Relaxed structures: Fm-3m Cu(110) on P42/nmc HfO2(101)

5 cells of Cu(110) on 2 of HfO2(101), with [001] along [010]; the film is strained by −0.1% and −0.7% in the plane and +0.5% along its normal. The learned potential PET-MAD placed the film on the substrate, for up to three pairs of terminations. DFT then relaxed up to 6 Å on each side of the interface, with the rest of the substrate held and the rest of the film rigid, and the same atoms of each slab alone.

The interface (Cu50Hf28O56), relaxed in r2SCAN+rVV10:
134
Lattice="3.5642 0 0 0 12.53 0 0 0 46.08" pbc="T T F"
O 1.766 5.683 6.899
O 1.766 11.947 6.899
O 0 2.238 7.102
O 0 8.503 7.102
Hf 1.776 1.302 7.733
Hf 1.776 7.567 7.733
Hf 0.012 4.524 7.83
Hf 0.012 10.789 7.83
O 1.786 3.644 8.414
O 1.786 9.909 8.414
O 3.558 0.114 8.659
O 3.558 6.379 8.659
O 1.778 1.509 9.801
O 1.778 7.774 9.801
O 0.002 4.261 10.064
O 0.002 10.527 10.064
Hf 0.001 0.277 10.703
Hf 1.781 3.38 10.659
Hf 0.001 6.542 10.703
Hf 1.781 9.645 10.659
O 1.782 5.679 11.287
O 1.782 11.944 11.287
O 0 2.149 11.554
O 0 8.414 11.554
O 1.782 3.565 12.744
O 1.782 9.83 12.744
O 0 0.022 13.028
O 0 6.287 13.028
Hf 0 2.3 13.618
Hf 1.782 5.433 13.618
Hf 0 8.565 13.618
Hf 1.782 11.698 13.618
O 1.782 1.446 14.209
O 1.782 7.712 14.209
O 0 4.168 14.493
O 0 10.433 14.493
O 1.782 5.593 15.675
O 1.782 11.858 15.675
O 0 2.05 15.959
O 0 8.315 15.959
Hf 1.782 1.196 16.55
Hf 0 4.328 16.55
Hf 1.782 7.461 16.55
Hf 0 10.593 16.55
O 1.782 3.474 17.14
O 1.782 9.739 17.14
O 0 6.196 17.425
O 0 12.461 17.425
O 1.782 1.356 18.606
O 1.782 7.621 18.606
O 0 4.077 18.89
O 0 10.342 18.89
Hf 0 0.091 19.481
Hf 1.782 3.223 19.481
Hf 0 6.356 19.481
Hf 1.782 9.488 19.481
O 1.782 5.502 20.072
O 1.782 11.767 20.072
O 0 1.959 20.356
O 0 8.224 20.356
O 1.802 3.399 21.538
O 1.793 9.636 21.538
O 3.555 6.126 21.843
O 3.56 12.346 21.823
Hf 3.548 2.109 22.417
Hf 1.775 5.26 22.435
Hf 3.526 8.352 22.418
Hf 1.776 11.507 22.407
O 1.766 1.257 22.982
O 1.743 7.538 23.067
O 0.041 3.992 23.279
O 0.025 10.205 23.317
O 1.851 11.693 24.438
O 1.873 5.402 24.486
O 3.54 1.844 24.703
O 3.495 8.088 24.906
Hf 3.511 4.092 25.312
Hf 3.463 10.429 25.339
Hf 1.742 1 25.367
Hf 1.672 7.222 25.483
O 1.743 3.192 25.943
O 1.695 9.642 26.031
O 0.084 12.308 26.207
O 0.163 5.849 26.291
Cu 1.122 2.694 27.934
Cu 1.002 0.133 27.974
Cu 1.004 5.261 28.03
Cu 1.166 10.104 28.029
Cu 1.103 7.684 28.177
Cu 2.826 1.419 29.144
Cu 2.848 3.937 29.192
Cu 2.859 11.413 29.232
Cu 2.824 6.445 29.303
Cu 2.901 8.922 29.279
Cu 1.047 2.669 30.431
Cu 1.077 0.17 30.452
Cu 1.065 5.162 30.493
Cu 1.077 10.197 30.496
Cu 1.07 7.678 30.603
Cu 2.851 1.423 31.723
Cu 2.837 3.913 31.75
Cu 2.859 6.417 31.798
Cu 2.848 8.944 31.791
Cu 2.858 11.457 31.763
Cu 1.07 0.176 32.996
Cu 1.066 2.668 32.988
Cu 1.067 5.166 33.016
Cu 1.069 10.203 33.014
Cu 1.071 7.686 33.056
Cu 2.849 1.423 34.286
Cu 2.849 3.929 34.286
Cu 2.849 6.434 34.286
Cu 2.849 8.941 34.286
Cu 2.849 11.447 34.286
Cu 1.067 0.17 35.527
Cu 1.067 2.675 35.527
Cu 1.067 5.181 35.527
Cu 1.067 7.687 35.527
Cu 1.067 10.193 35.527
Cu 2.849 1.425 36.769
Cu 2.849 3.931 36.769
Cu 2.849 6.437 36.769
Cu 2.849 8.943 36.769
Cu 2.849 11.449 36.769
Cu 1.066 0.168 38.063
Cu 1.066 2.674 38.063
Cu 1.066 5.18 38.063
Cu 1.066 7.686 38.063
Cu 1.066 10.192 38.063
Cu 2.847 1.419 39.206
Cu 2.847 3.925 39.206
Cu 2.847 6.431 39.206
Cu 2.847 8.937 39.206
Cu 2.847 11.443 39.206

The strained slab of Fm-3m Cu(110) alone (Cu50), relaxed in r2SCAN+rVV10:
50
Lattice="3.5642 0 0 0 12.53 0 0 0 25.6" pbc="T T F"
Cu 1.03 0.244 7.194
Cu 1.03 2.75 7.194
Cu 1.031 5.256 7.194
Cu 1.03 7.762 7.194
Cu 1.03 10.268 7.194
Cu 2.812 1.498 8.333
Cu 2.813 4.004 8.333
Cu 2.813 6.51 8.333
Cu 2.812 9.016 8.333
Cu 2.812 11.522 8.334
Cu 1.03 0.246 9.651
Cu 1.03 2.752 9.651
Cu 1.03 5.258 9.651
Cu 1.03 7.764 9.651
Cu 1.03 10.27 9.651
Cu 2.812 1.499 10.895
Cu 2.813 4.005 10.896
Cu 2.813 6.511 10.895
Cu 2.813 9.017 10.895
Cu 2.812 11.523 10.896
Cu 1.03 0.246 12.161
Cu 1.03 2.752 12.161
Cu 1.03 5.258 12.161
Cu 1.03 7.763 12.161
Cu 1.03 10.269 12.161
Cu 2.812 1.498 13.425
Cu 2.812 4.004 13.425
Cu 2.812 6.51 13.425
Cu 2.812 9.016 13.425
Cu 2.812 11.522 13.425
Cu 1.03 0.245 14.668
Cu 1.03 2.751 14.668
Cu 1.03 5.257 14.668
Cu 1.03 7.763 14.668
Cu 1.03 10.269 14.668
Cu 2.813 1.5 15.909
Cu 2.813 4.006 15.909
Cu 2.813 6.512 15.909
Cu 2.813 9.018 15.909
Cu 2.813 11.524 15.909
Cu 1.029 0.243 17.203
Cu 1.029 2.749 17.203
Cu 1.029 5.255 17.203
Cu 1.029 7.761 17.203
Cu 1.029 10.267 17.203
Cu 2.81 1.495 18.346
Cu 2.81 4.001 18.346
Cu 2.81 6.507 18.346
Cu 2.81 9.013 18.346
Cu 2.81 11.519 18.346
